Relaxed structures: RbMnF3

In RbMnF3, every Rb atom was replaced by Na, K, Ag or Tl. Each began in the structure of RbMnF3, and the atoms and the lattice relaxed within its symmetry.

KMnF3 (Pm-3m), held on the lattice of RbMnF3, spin-polarized, relaxed in PBEsol (VASP):
{"group": "Pm-3m", "cell": {"a": 4.208}, "sites": [["F", "3c", 0, 0.5, 0.5], ["K", "1a", 0, 0, 0], ["Mn", "1b", 0.5, 0.5, 0.5]]}
